Relaxed structures from a DFT study of these cases:
- a 2-atom W cluster on bare β-Mo2N(001)
- a single W adatom on bare β-Mo2N(001)
- a 3-atom W cluster on bare β-Mo2N(001)
- a 4-atom W cluster on bare β-Mo2N(001)
- a 5-atom W cluster on bare β-Mo2N(001)
- a 6-atom W cluster on bare β-Mo2N(001)

They can include metastable forms and reference structures, such as a clean host or a free molecule. Learned potentials proposed many of the starting structures, and made any amorphous part.

A slab (Mo64N32W5), relaxed in PBEsol with the first 48 atoms held:
101
Lattice="12.0144 0 0 0 12.0144 0 0 0 24.9" pbc="T T F"
Mo 3.004 0 2
Mo 9.011 0 2
Mo 0 3.004 2
Mo 6.007 3.004 2
Mo 3.004 6.007 2
Mo 9.011 6.007 2
Mo 0 9.011 2
Mo 6.007 9.011 2
N 4.505 1.502 2.11
N 10.513 1.502 2.11
N 1.502 4.505 2.11
N 7.509 4.505 2.11
N 4.505 7.509 2.11
N 10.513 7.509 2.11
N 1.502 10.513 2.11
N 7.509 10.513 2.11
Mo 0 0 2.221
Mo 6.007 0 2.221
Mo 3.004 3.004 2.221
Mo 9.011 3.004 2.221
Mo 0 6.007 2.221
Mo 6.007 6.007 2.221
Mo 3.004 9.011 2.221
Mo 9.011 9.011 2.221
Mo 1.502 1.502 3.975
Mo 7.509 1.502 3.975
Mo 4.505 4.505 3.975
Mo 10.513 4.505 3.975
Mo 1.502 7.509 3.975
Mo 7.509 7.509 3.975
Mo 4.505 10.513 3.975
Mo 10.513 10.513 3.975
N 3.004 0 4.085
N 9.011 0 4.085
N 0 3.004 4.085
N 6.007 3.004 4.085
N 3.004 6.007 4.085
N 9.011 6.007 4.085
N 0 9.011 4.085
N 6.007 9.011 4.085
Mo 4.505 1.502 4.196
Mo 10.513 1.502 4.196
Mo 1.502 4.505 4.196
Mo 7.509 4.505 4.196
Mo 4.505 7.509 4.196
Mo 10.513 7.509 4.196
Mo 1.502 10.513 4.196
Mo 7.509 10.513 4.196
Mo 2.953 3.043 5.875
N 1.502 7.514 6.038
N 7.52 7.496 6.034
N 10.512 10.488 6.024
N 1.518 1.476 6.058
N 7.527 1.502 6.088
Mo 9.027 3.03 6.139
N 4.51 4.519 6.055
N 10.515 4.512 6.051
Mo 11.952 6.046 6.091
Mo 3.02 9.007 6.149
Mo 9.029 8.974 6.085
N 4.556 10.508 6.061
Mo 11.996 12.003 6.088
Mo 11.982 2.973 6.211
Mo 6.131 3.109 6.227
Mo 6.011 6.012 6.154
Mo 3.079 6.092 6.221
Mo 11.989 8.966 6.244
Mo 6.111 11.944 6.207
Mo 9.03 11.985 6.232
Mo 9.034 6.023 6.258
Mo 5.991 8.983 6.26
Mo 2.948 11.899 6.273
Mo 4.539 1.546 7.836
N 3.065 3.144 7.904
Mo 10.497 7.511 7.946
Mo 10.523 1.555 8.005
Mo 1.501 7.472 8.005
Mo 4.49 7.477 7.975
Mo 7.529 7.522 8.003
Mo 1.492 10.492 8.043
Mo 7.596 10.549 8.02
Mo 10.501 10.46 7.988
Mo 1.265 1.379 8.115
Mo 7.617 1.53 8.125
Mo 1.443 4.46 8.067
Mo 4.645 4.527 8.108
Mo 7.473 4.452 8.065
Mo 10.627 4.462 8.063
Mo 4.418 10.415 8.082
N 11.975 6.085 8.246
N 11.893 11.914 8.232
N 9.056 3.055 8.265
N 6.062 6.111 8.315
N 2.967 8.907 8.305
N 9.014 8.986 8.288
N 7.558 11.911 9.385
W 3.051 0.178 9.503
W 5.697 0.239 9.662
W 5.715 2.861 9.692
W 3.063 2.708 9.844
W 0.481 3.075 9.761

A slab (Mo64N32W5, net moment 2.7 μB), relaxed in r2SCAN+rVV10 with the first 48 atoms held:
101
Lattice="12.0144 0 0 0 12.0144 0 0 0 24.9" pbc="T T F"
Mo 3.004 0 2
Mo 9.011 0 2
Mo 0 3.004 2
Mo 6.007 3.004 2
Mo 3.004 6.007 2
Mo 9.011 6.007 2
Mo 0 9.011 2
Mo 6.007 9.011 2
N 4.505 1.502 2.11
N 10.513 1.502 2.11
N 1.502 4.505 2.11
N 7.509 4.505 2.11
N 4.505 7.509 2.11
N 10.513 7.509 2.11
N 1.502 10.513 2.11
N 7.509 10.513 2.11
Mo 0 0 2.221
Mo 6.007 0 2.221
Mo 3.004 3.004 2.221
Mo 9.011 3.004 2.221
Mo 0 6.007 2.221
Mo 6.007 6.007 2.221
Mo 3.004 9.011 2.221
Mo 9.011 9.011 2.221
Mo 1.502 1.502 3.975
Mo 7.509 1.502 3.975
Mo 4.505 4.505 3.975
Mo 10.513 4.505 3.975
Mo 1.502 7.509 3.975
Mo 7.509 7.509 3.975
Mo 4.505 10.513 3.975
Mo 10.513 10.513 3.975
N 3.004 0 4.085
N 9.011 0 4.085
N 0 3.004 4.085
N 6.007 3.004 4.085
N 3.004 6.007 4.085
N 9.011 6.007 4.085
N 0 9.011 4.085
N 6.007 9.011 4.085
Mo 4.505 1.502 4.196
Mo 10.513 1.502 4.196
Mo 1.502 4.505 4.196
Mo 7.509 4.505 4.196
Mo 4.505 7.509 4.196
Mo 10.513 7.509 4.196
Mo 1.502 10.513 4.196
Mo 7.509 10.513 4.196
Mo 3.032 2.972 5.882
N 1.5 1.525 6.082
N 7.509 1.499 6.053
N 4.516 4.506 6.055
N 10.509 4.515 6.068
Mo 11.976 6.051 6.099
N 1.511 7.514 6.077
N 7.505 7.513 6.06
Mo 8.997 9.026 6.14
N 4.509 10.508 6.077
N 10.512 10.514 6.052
Mo 0 11.998 6.115
Mo 6.039 11.954 6.073
Mo 9.001 3.041 6.179
Mo 6.102 3.092 6.248
Mo 6.015 5.996 6.177
Mo 3.123 6.137 6.239
Mo 3.006 9.031 6.187
Mo 2.974 11.987 6.246
Mo 11.897 2.907 6.292
Mo 8.997 6.015 6.298
Mo 6.041 9.042 6.296
Mo 11.985 8.985 6.282
Mo 8.953 11.967 6.28
N 3.086 3.083 7.942
Mo 1.525 4.57 7.902
Mo 7.49 1.525 8.033
Mo 10.48 1.487 8.038
Mo 7.479 4.499 7.998
Mo 7.529 7.518 8.039
Mo 10.484 7.556 7.973
Mo 10.482 10.431 8.033
Mo 7.497 10.518 7.969
Mo 10.492 4.387 8.113
Mo 4.537 4.644 8.106
Mo 1.604 7.478 8.126
Mo 4.487 7.508 8.06
Mo 1.527 10.495 8.063
Mo 4.413 10.629 8.105
Mo 1.398 1.238 8.153
Mo 4.415 1.435 8.163
N 6.071 11.995 8.238
N 11.9 6.108 8.278
N 11.883 11.895 8.287
N 8.925 2.996 8.366
N 6.097 6.066 8.38
N 3.036 9.03 8.354
N 8.964 9.017 8.373
W 0.151 2.996 9.654
W 2.943 5.78 9.828
W 3.081 0.485 9.854
W 2.637 3.153 9.911
W 0.541 5.416 10.119

A slab (Mo64N32W5), relaxed in RPBE with the first 48 atoms held:
101
Lattice="12.0144 0 0 0 12.0144 0 0 0 24.9" pbc="T T F"
Mo 3.004 0 2
Mo 9.011 0 2
Mo 0 3.004 2
Mo 6.007 3.004 2
Mo 3.004 6.007 2
Mo 9.011 6.007 2
Mo 0 9.011 2
Mo 6.007 9.011 2
N 4.505 1.502 2.11
N 10.513 1.502 2.11
N 1.502 4.505 2.11
N 7.509 4.505 2.11
N 4.505 7.509 2.11
N 10.513 7.509 2.11
N 1.502 10.513 2.11
N 7.509 10.513 2.11
Mo 0 0 2.221
Mo 6.007 0 2.221
Mo 3.004 3.004 2.221
Mo 9.011 3.004 2.221
Mo 0 6.007 2.221
Mo 6.007 6.007 2.221
Mo 3.004 9.011 2.221
Mo 9.011 9.011 2.221
Mo 1.502 1.502 3.975
Mo 7.509 1.502 3.975
Mo 4.505 4.505 3.975
Mo 10.513 4.505 3.975
Mo 1.502 7.509 3.975
Mo 7.509 7.509 3.975
Mo 4.505 10.513 3.975
Mo 10.513 10.513 3.975
N 3.004 0 4.085
N 9.011 0 4.085
N 0 3.004 4.085
N 6.007 3.004 4.085
N 3.004 6.007 4.085
N 9.011 6.007 4.085
N 0 9.011 4.085
N 6.007 9.011 4.085
Mo 4.505 1.502 4.196
Mo 10.513 1.502 4.196
Mo 1.502 4.505 4.196
Mo 7.509 4.505 4.196
Mo 4.505 7.509 4.196
Mo 10.513 7.509 4.196
Mo 1.502 10.513 4.196
Mo 7.509 10.513 4.196
Mo 3.029 2.983 5.966
N 1.503 1.513 6.124
N 7.519 1.501 6.103
N 4.517 4.506 6.096
N 10.521 4.518 6.12
N 1.509 7.512 6.123
N 7.505 7.508 6.11
N 4.507 10.507 6.128
N 10.513 10.508 6.1
Mo 6.009 5.997 6.25
Mo 11.989 6.043 6.219
Mo 8.992 9.023 6.204
Mo 0.008 11.995 6.205
Mo 6.03 11.967 6.174
Mo 11.917 2.92 6.321
Mo 9.015 3.043 6.252
Mo 6.093 3.075 6.292
Mo 3.096 6.111 6.286
Mo 2.993 9.026 6.27
Mo 6.031 9.037 6.344
Mo 11.991 8.991 6.338
Mo 2.972 11.983 6.295
Mo 8.972 11.982 6.326
Mo 9.003 6.014 6.355
Mo 1.51 4.555 8.027
Mo 7.492 1.514 8.104
Mo 10.492 1.504 8.12
N 3.066 3.067 8.061
Mo 7.49 4.494 8.085
Mo 7.524 7.52 8.113
Mo 10.482 7.557 8.075
Mo 1.534 10.513 8.149
Mo 7.505 10.508 8.062
Mo 10.491 10.451 8.103
Mo 1.417 1.282 8.242
Mo 10.535 4.402 8.199
Mo 4.535 4.631 8.182
Mo 1.587 7.453 8.208
Mo 4.48 7.506 8.15
Mo 4.438 10.623 8.182
Mo 4.421 1.437 8.283
N 11.896 11.912 8.408
N 6.083 11.992 8.379
N 8.936 2.991 8.47
N 6.094 6.058 8.481
N 11.897 6.115 8.491
N 3.031 9.036 8.458
N 8.976 9.019 8.485
W 0.147 2.976 9.871
W 3.079 0.507 10.012
W 2.976 5.81 9.965
W 2.648 3.163 10.073
W 0.574 5.383 10.33

A slab (Mo64N32W5, net moment 0.4 μB), relaxed in r2SCAN+rVV10 with the first 48 atoms held:
101
Lattice="12.0144 0 0 0 12.0144 0 0 0 24.9" pbc="T T F"
Mo 3.004 0 2
Mo 9.011 0 2
Mo 0 3.004 2
Mo 6.007 3.004 2
Mo 3.004 6.007 2
Mo 9.011 6.007 2
Mo 0 9.011 2
Mo 6.007 9.011 2
N 4.505 1.502 2.11
N 10.513 1.502 2.11
N 1.502 4.505 2.11
N 7.509 4.505 2.11
N 4.505 7.509 2.11
N 10.513 7.509 2.11
N 1.502 10.513 2.11
N 7.509 10.513 2.11
Mo 0 0 2.221
Mo 6.007 0 2.221
Mo 3.004 3.004 2.221
Mo 9.011 3.004 2.221
Mo 0 6.007 2.221
Mo 6.007 6.007 2.221
Mo 3.004 9.011 2.221
Mo 9.011 9.011 2.221
Mo 1.502 1.502 3.975
Mo 7.509 1.502 3.975
Mo 4.505 4.505 3.975
Mo 10.513 4.505 3.975
Mo 1.502 7.509 3.975
Mo 7.509 7.509 3.975
Mo 4.505 10.513 3.975
Mo 10.513 10.513 3.975
N 3.004 0 4.085
N 9.011 0 4.085
N 0 3.004 4.085
N 6.007 3.004 4.085
N 3.004 6.007 4.085
N 9.011 6.007 4.085
N 0 9.011 4.085
N 6.007 9.011 4.085
Mo 4.505 1.502 4.196
Mo 10.513 1.502 4.196
Mo 1.502 4.505 4.196
Mo 7.509 4.505 4.196
Mo 4.505 7.509 4.196
Mo 10.513 7.509 4.196
Mo 1.502 10.513 4.196
Mo 7.509 10.513 4.196
Mo 0.046 5.96 5.982
Mo 8.964 9.057 5.983
Mo 5.986 0.021 6.144
N 1.506 1.492 6.063
N 7.502 1.51 6.062
Mo 3.024 2.982 6.144
N 4.513 4.498 6.063
N 10.51 4.503 6.07
N 1.502 7.509 6.071
N 7.506 7.506 6.069
N 4.496 10.517 6.063
N 10.513 10.513 6.071
Mo 12.003 0.006 6.164
Mo 9.023 2.997 6.165
Mo 6 6.019 6.165
Mo 3.009 9 6.164
Mo 3.045 0.042 6.305
Mo 9.014 0.013 6.284
Mo 5.966 2.962 6.307
Mo 12.009 2.99 6.285
Mo 8.899 5.895 6.269
Mo 3.017 6.01 6.284
Mo 5.993 9.005 6.284
Mo 0.112 9.123 6.273
Mo 10.51 7.505 7.942
Mo 7.524 1.443 8.045
Mo 4.506 1.502 7.988
Mo 10.512 1.503 7.981
Mo 1.485 1.564 8.045
Mo 1.526 4.481 7.99
Mo 4.447 4.521 8.045
N 0.054 5.951 8.035
Mo 4.506 7.508 7.981
N 8.954 9.065 8.037
Mo 4.567 10.496 8.045
Mo 7.485 10.537 7.99
Mo 10.397 4.436 8.122
Mo 7.535 4.532 8.066
Mo 7.44 7.394 8.121
Mo 1.576 7.622 8.122
Mo 1.479 10.49 8.065
Mo 10.626 10.587 8.122
N 5.982 0.026 8.359
N 0.043 0.089 8.351
N 8.968 2.916 8.353
N 3.03 2.978 8.359
N 5.919 5.964 8.353
N 3.093 9.054 8.352
W 9.222 6.218 9.814
W 11.811 8.807 9.803
W 11.765 6.26 10.047
W 9.265 8.761 10.047
W 10.527 7.522 11.737

A slab (Mo64N32W5), relaxed in RPBE with the first 48 atoms held:
101
Lattice="12.0144 0 0 0 12.0144 0 0 0 24.9" pbc="T T F"
Mo 3.004 0 2
Mo 9.011 0 2
Mo 0 3.004 2
Mo 6.007 3.004 2
Mo 3.004 6.007 2
Mo 9.011 6.007 2
Mo 0 9.011 2
Mo 6.007 9.011 2
N 4.505 1.502 2.11
N 10.513 1.502 2.11
N 1.502 4.505 2.11
N 7.509 4.505 2.11
N 4.505 7.509 2.11
N 10.513 7.509 2.11
N 1.502 10.513 2.11
N 7.509 10.513 2.11
Mo 0 0 2.221
Mo 6.007 0 2.221
Mo 3.004 3.004 2.221
Mo 9.011 3.004 2.221
Mo 0 6.007 2.221
Mo 6.007 6.007 2.221
Mo 3.004 9.011 2.221
Mo 9.011 9.011 2.221
Mo 1.502 1.502 3.975
Mo 7.509 1.502 3.975
Mo 4.505 4.505 3.975
Mo 10.513 4.505 3.975
Mo 1.502 7.509 3.975
Mo 7.509 7.509 3.975
Mo 4.505 10.513 3.975
Mo 10.513 10.513 3.975
N 3.004 0 4.085
N 9.011 0 4.085
N 0 3.004 4.085
N 6.007 3.004 4.085
N 3.004 6.007 4.085
N 9.011 6.007 4.085
N 0 9.011 4.085
N 6.007 9.011 4.085
Mo 4.505 1.502 4.196
Mo 10.513 1.502 4.196
Mo 1.502 4.505 4.196
Mo 7.509 4.505 4.196
Mo 4.505 7.509 4.196
Mo 10.513 7.509 4.196
Mo 1.502 10.513 4.196
Mo 7.509 10.513 4.196
N 1.505 1.496 6.112
N 7.506 1.508 6.113
N 4.511 4.503 6.113
N 10.511 4.502 6.116
Mo 0.036 5.971 6.09
N 1.505 7.511 6.116
N 7.505 7.507 6.116
Mo 8.975 9.047 6.091
N 4.5 10.515 6.112
N 10.515 10.516 6.116
Mo 5.993 0.014 6.216
Mo 12 0.006 6.237
Mo 3.017 2.99 6.216
Mo 9.025 2.998 6.239
Mo 6.002 6.022 6.239
Mo 3.01 8.996 6.237
Mo 3.039 0.035 6.349
Mo 9.015 0.01 6.34
Mo 5.972 2.969 6.349
Mo 12.01 2.994 6.34
Mo 8.918 5.914 6.319
Mo 3.014 6.011 6.34
Mo 5.997 9.007 6.34
Mo 0.094 9.105 6.322
Mo 4.505 1.502 8.072
Mo 7.516 1.453 8.12
Mo 10.513 1.503 8.074
Mo 1.495 1.552 8.12
Mo 1.535 4.472 8.084
Mo 4.457 4.512 8.12
Mo 7.544 4.541 8.148
Mo 4.507 7.509 8.074
Mo 10.511 7.507 8.09
Mo 4.555 10.506 8.119
Mo 7.475 10.546 8.084
Mo 10.402 4.458 8.202
N 0.06 5.947 8.176
Mo 7.462 7.398 8.201
Mo 1.552 7.618 8.201
N 8.95 9.071 8.177
Mo 1.468 10.479 8.15
Mo 10.621 10.563 8.201
N 5.979 0.029 8.484
N 0.04 0.081 8.455
N 8.97 2.924 8.457
N 3.032 2.976 8.484
N 5.928 5.966 8.457
N 3.084 9.051 8.455
W 9.211 6.207 9.993
W 11.824 8.82 9.982
W 11.78 6.246 10.208
W 9.251 8.775 10.209
W 10.53 7.524 11.93

A slab (Mo64N32W6), relaxed in PBEsol with the first 48 atoms held:
102
Lattice="12.0144 0 0 0 12.0144 0 0 0 24.9" pbc="T T F"
Mo 3.004 0 2
Mo 9.011 0 2
Mo 0 3.004 2
Mo 6.007 3.004 2
Mo 3.004 6.007 2
Mo 9.011 6.007 2
Mo 0 9.011 2
Mo 6.007 9.011 2
N 4.505 1.502 2.11
N 10.513 1.502 2.11
N 1.502 4.505 2.11
N 7.509 4.505 2.11
N 4.505 7.509 2.11
N 10.513 7.509 2.11
N 1.502 10.513 2.11
N 7.509 10.513 2.11
Mo 0 0 2.221
Mo 6.007 0 2.221
Mo 3.004 3.004 2.221
Mo 9.011 3.004 2.221
Mo 0 6.007 2.221
Mo 6.007 6.007 2.221
Mo 3.004 9.011 2.221
Mo 9.011 9.011 2.221
Mo 1.502 1.502 3.975
Mo 7.509 1.502 3.975
Mo 4.505 4.505 3.975
Mo 10.513 4.505 3.975
Mo 1.502 7.509 3.975
Mo 7.509 7.509 3.975
Mo 4.505 10.513 3.975
Mo 10.513 10.513 3.975
N 3.004 0 4.085
N 9.011 0 4.085
N 0 3.004 4.085
N 6.007 3.004 4.085
N 3.004 6.007 4.085
N 9.011 6.007 4.085
N 0 9.011 4.085
N 6.007 9.011 4.085
Mo 4.505 1.502 4.196
Mo 10.513 1.502 4.196
Mo 1.502 4.505 4.196
Mo 7.509 4.505 4.196
Mo 4.505 7.509 4.196
Mo 10.513 7.509 4.196
Mo 1.502 10.513 4.196
Mo 7.509 10.513 4.196
Mo 3.002 3.005 5.824
N 1.494 1.5 6.05
N 7.515 7.51 6.038
N 10.512 10.507 6.038
N 7.519 1.502 6.06
N 4.507 4.513 6.05
N 10.516 4.51 6.058
Mo 6.027 6.013 6.12
Mo 11.958 6.063 6.138
N 1.497 7.506 6.058
Mo 9.001 9.021 6.132
N 4.506 10.503 6.06
Mo 6.075 11.947 6.087
Mo 12.009 11.995 6.12
Mo 11.893 2.899 6.233
Mo 9.001 3.019 6.162
Mo 6.111 3.098 6.204
Mo 3.108 6.129 6.233
Mo 2.988 9.02 6.162
Mo 6.039 9.042 6.25
Mo 2.909 11.91 6.205
Mo 8.98 11.982 6.25
Mo 9.028 6.025 6.254
Mo 11.996 8.994 6.254
N 2.968 3.038 7.86
Mo 1.476 4.53 7.855
Mo 4.503 1.505 8.023
Mo 7.555 7.53 8.008
Mo 10.474 7.547 7.97
Mo 7.524 10.497 7.953
Mo 10.491 10.466 8.008
Mo 1.446 1.348 8.118
Mo 10.513 1.513 8.052
Mo 7.413 1.578 8.078
Mo 7.462 4.449 8.073
Mo 10.529 4.413 8.091
Mo 4.66 4.562 8.118
Mo 1.594 7.492 8.091
Mo 4.495 7.509 8.052
Mo 1.558 10.56 8.074
Mo 4.429 10.609 8.078
N 6.104 6.102 8.25
N 6.097 11.925 8.193
N 11.919 11.918 8.25
N 8.982 2.979 8.291
N 11.904 6.118 8.316
N 3.028 9.04 8.291
N 9.003 9.018 8.34
W 0.225 3.009 9.644
W 2.999 5.783 9.643
W 3.134 0.474 9.735
W 5.533 2.873 9.735
W 2.862 3.145 9.868
W 0.597 5.41 10.112

A slab (Mo64N32W6), relaxed in PBEsol with the first 48 atoms held:
102
Lattice="12.0144 0 0 0 12.0144 0 0 0 24.9" pbc="T T F"
Mo 3.004 0 2
Mo 9.011 0 2
Mo 0 3.004 2
Mo 6.007 3.004 2
Mo 3.004 6.007 2
Mo 9.011 6.007 2
Mo 0 9.011 2
Mo 6.007 9.011 2
N 4.505 1.502 2.11
N 10.513 1.502 2.11
N 1.502 4.505 2.11
N 7.509 4.505 2.11
N 4.505 7.509 2.11
N 10.513 7.509 2.11
N 1.502 10.513 2.11
N 7.509 10.513 2.11
Mo 0 0 2.221
Mo 6.007 0 2.221
Mo 3.004 3.004 2.221
Mo 9.011 3.004 2.221
Mo 0 6.007 2.221
Mo 6.007 6.007 2.221
Mo 3.004 9.011 2.221
Mo 9.011 9.011 2.221
Mo 1.502 1.502 3.975
Mo 7.509 1.502 3.975
Mo 4.505 4.505 3.975
Mo 10.513 4.505 3.975
Mo 1.502 7.509 3.975
Mo 7.509 7.509 3.975
Mo 4.505 10.513 3.975
Mo 10.513 10.513 3.975
N 3.004 0 4.085
N 9.011 0 4.085
N 0 3.004 4.085
N 6.007 3.004 4.085
N 3.004 6.007 4.085
N 9.011 6.007 4.085
N 0 9.011 4.085
N 6.007 9.011 4.085
Mo 4.505 1.502 4.196
Mo 10.513 1.502 4.196
Mo 1.502 4.505 4.196
Mo 7.509 4.505 4.196
Mo 4.505 7.509 4.196
Mo 10.513 7.509 4.196
Mo 1.502 10.513 4.196
Mo 7.509 10.513 4.196
Mo 6.048 11.993 5.905
N 1.493 1.51 6.044
N 4.486 10.506 5.992
N 10.52 10.5 6.047
N 7.513 1.502 6.051
Mo 2.959 3.037 6.103
N 4.506 4.508 6.078
N 10.513 4.513 6.05
Mo 12.007 6.03 6.138
N 1.512 7.519 6.059
N 7.514 7.497 6.059
Mo 9.041 8.956 6.116
Mo 9.061 0.043 6.24
Mo 12.008 0.027 6.156
Mo 9.01 2.999 6.161
Mo 6.104 3.107 6.233
Mo 6.007 6.013 6.166
Mo 2.999 8.982 6.218
Mo 5.99 8.971 6.212
Mo 2.883 11.936 6.218
Mo 11.996 3.008 6.267
Mo 2.972 5.979 6.259
Mo 9.041 6.032 6.269
Mo 11.967 8.961 6.261
Mo 4.497 1.553 7.883
N 6.081 0.023 7.983
Mo 10.497 1.492 7.968
Mo 1.477 4.528 7.963
Mo 7.474 4.504 8.035
Mo 10.511 4.488 8.018
Mo 1.454 7.391 8.043
Mo 10.505 7.505 7.967
Mo 1.509 10.507 8.045
Mo 7.5 10.482 8.036
Mo 10.48 10.533 8.012
Mo 4.58 10.551 8.009
Mo 1.442 1.421 8.074
Mo 7.544 1.631 8.096
Mo 4.596 4.526 8.11
Mo 4.563 7.611 8.099
Mo 7.429 7.572 8.067
N 9.074 3.037 8.337
N 2.903 3.087 8.257
N 6.035 6.033 8.327
N 11.953 5.979 8.334
N 9.072 8.976 8.268
N 11.927 12.006 8.32
N 2.861 8.911 8.39
W 3.103 12.001 9.662
W 5.972 2.733 9.811
W 6.038 9.391 9.812
W 5.604 0.095 9.959
W 3.602 2.466 10.089
W 3.586 9.534 10.155

A slab (Mo64N32W6), relaxed in PBEsol with the first 48 atoms held:
102
Lattice="12.0144 0 0 0 12.0144 0 0 0 24.9" pbc="T T F"
Mo 3.004 0 2
Mo 9.011 0 2
Mo 0 3.004 2
Mo 6.007 3.004 2
Mo 3.004 6.007 2
Mo 9.011 6.007 2
Mo 0 9.011 2
Mo 6.007 9.011 2
N 4.505 1.502 2.11
N 10.513 1.502 2.11
N 1.502 4.505 2.11
N 7.509 4.505 2.11
N 4.505 7.509 2.11
N 10.513 7.509 2.11
N 1.502 10.513 2.11
N 7.509 10.513 2.11
Mo 0 0 2.221
Mo 6.007 0 2.221
Mo 3.004 3.004 2.221
Mo 9.011 3.004 2.221
Mo 0 6.007 2.221
Mo 6.007 6.007 2.221
Mo 3.004 9.011 2.221
Mo 9.011 9.011 2.221
Mo 1.502 1.502 3.975
Mo 7.509 1.502 3.975
Mo 4.505 4.505 3.975
Mo 10.513 4.505 3.975
Mo 1.502 7.509 3.975
Mo 7.509 7.509 3.975
Mo 4.505 10.513 3.975
Mo 10.513 10.513 3.975
N 3.004 0 4.085
N 9.011 0 4.085
N 0 3.004 4.085
N 6.007 3.004 4.085
N 3.004 6.007 4.085
N 9.011 6.007 4.085
N 0 9.011 4.085
N 6.007 9.011 4.085
Mo 4.505 1.502 4.196
Mo 10.513 1.502 4.196
Mo 1.502 4.505 4.196
Mo 7.509 4.505 4.196
Mo 4.505 7.509 4.196
Mo 10.513 7.509 4.196
Mo 1.502 10.513 4.196
Mo 7.509 10.513 4.196
Mo 3.037 2.97 5.882
N 7.513 1.5 6.039
N 7.508 7.515 6.044
N 4.515 10.509 6.05
N 10.508 10.512 6.038
N 1.5 1.507 6.077
Mo 9 3.027 6.146
N 4.52 4.519 6.059
N 10.506 4.524 6.051
Mo 11.979 6.058 6.056
N 1.517 7.516 6.052
Mo 3.023 9.02 6.142
Mo 8.999 9.024 6.123
Mo 6.049 11.953 6.088
Mo 12.002 11.999 6.103
Mo 11.904 2.933 6.246
Mo 6.082 3.087 6.223
Mo 6.007 6.015 6.168
Mo 3.106 6.11 6.226
Mo 2.977 11.983 6.242
Mo 8.998 6.005 6.26
Mo 6.042 9.035 6.259
Mo 12.009 9.003 6.253
Mo 8.966 11.979 6.253
N 3.131 3.096 7.891
Mo 1.532 4.522 7.916
Mo 4.48 1.449 8.048
Mo 7.485 1.521 8.005
Mo 10.501 1.537 8.043
Mo 7.493 4.508 7.966
Mo 7.537 7.524 8.011
Mo 10.479 7.563 7.955
Mo 10.496 10.441 8.008
Mo 1.527 10.507 8.025
Mo 7.52 10.516 7.951
Mo 1.339 1.297 8.137
Mo 10.479 4.394 8.085
Mo 4.573 4.627 8.113
N 11.918 6.094 8.121
Mo 1.58 7.535 8.085
Mo 4.462 7.476 8.051
Mo 4.463 10.594 8.061
N 11.886 11.917 8.24
N 6.089 11.98 8.231
N 8.925 2.997 8.307
N 6.108 6.074 8.336
N 3.037 9.034 8.275
N 8.98 9.023 8.327
W 3.068 0.364 9.658
W 0.226 3.111 9.726
W 2.771 5.753 9.823
W 2.83 3.016 9.88
W 0.283 5.658 10.059
W 1.645 4.322 11.634

A slab (Mo64N32W6), relaxed in PBEsol with the first 48 atoms held:
102
Lattice="12.0144 0 0 0 12.0144 0 0 0 24.9" pbc="T T F"
Mo 3.004 0 2
Mo 9.011 0 2
Mo 0 3.004 2
Mo 6.007 3.004 2
Mo 3.004 6.007 2
Mo 9.011 6.007 2
Mo 0 9.011 2
Mo 6.007 9.011 2
N 4.505 1.502 2.11
N 10.513 1.502 2.11
N 1.502 4.505 2.11
N 7.509 4.505 2.11
N 4.505 7.509 2.11
N 10.513 7.509 2.11
N 1.502 10.513 2.11
N 7.509 10.513 2.11
Mo 0 0 2.221
Mo 6.007 0 2.221
Mo 3.004 3.004 2.221
Mo 9.011 3.004 2.221
Mo 0 6.007 2.221
Mo 6.007 6.007 2.221
Mo 3.004 9.011 2.221
Mo 9.011 9.011 2.221
Mo 1.502 1.502 3.975
Mo 7.509 1.502 3.975
Mo 4.505 4.505 3.975
Mo 10.513 4.505 3.975
Mo 1.502 7.509 3.975
Mo 7.509 7.509 3.975
Mo 4.505 10.513 3.975
Mo 10.513 10.513 3.975
N 3.004 0 4.085
N 9.011 0 4.085
N 0 3.004 4.085
N 6.007 3.004 4.085
N 3.004 6.007 4.085
N 9.011 6.007 4.085
N 0 9.011 4.085
N 6.007 9.011 4.085
Mo 4.505 1.502 4.196
Mo 10.513 1.502 4.196
Mo 1.502 4.505 4.196
Mo 7.509 4.505 4.196
Mo 4.505 7.509 4.196
Mo 10.513 7.509 4.196
Mo 1.502 10.513 4.196
Mo 7.509 10.513 4.196
N 7.509 1.49 6.03
Mo 6.007 6.038 6.023
N 1.476 7.507 5.963
Mo 2.956 9.098 6.039
N 4.498 10.525 6.042
N 10.491 10.516 6.048
N 1.534 1.513 6.058
Mo 9.053 2.958 6.05
N 4.511 4.516 6.113
N 10.514 4.489 6.07
Mo 11.95 6.016 6.14
N 7.508 7.513 6.073
Mo 8.997 9.013 6.137
Mo 6.037 11.996 6.129
Mo 11.966 11.986 6.103
Mo 11.954 2.912 6.232
Mo 6.047 3.032 6.25
Mo 8.982 5.976 6.242
Mo 11.989 9.004 6.205
Mo 6.086 9.087 6.228
Mo 3.005 0.039 6.253
Mo 2.962 5.97 6.252
Mo 9.002 12.004 6.268
Mo 3.045 3.025 6.366
Mo 4.575 1.535 7.947
Mo 10.475 1.479 7.933
Mo 7.638 4.504 7.947
Mo 4.502 7.649 7.863
Mo 7.521 1.473 8
Mo 1.349 4.364 7.977
Mo 1.478 7.534 7.952
Mo 1.429 10.451 8.041
Mo 7.526 10.49 7.958
Mo 4.609 10.615 8.027
Mo 1.329 1.395 8.077
Mo 10.457 4.566 8.148
Mo 4.934 4.733 8.13
Mo 7.433 7.434 8.09
Mo 10.51 7.498 8.1
Mo 10.527 10.386 8.05
N 9.039 2.954 8.235
N 3.071 9.202 8.22
N 6.091 0.019 8.329
N 8.927 8.946 8.275
N 11.889 11.973 8.274
N 6.698 5.676 9.159
N 1.405 2.751 9.438
W 3.236 3.206 9.372
W 2.94 5.871 9.518
N 10.567 5.926 9.464
W 5.287 6.79 9.941
W 0.339 8.991 9.924
W 0.33 6.542 9.961
W 2.812 8.389 10.042
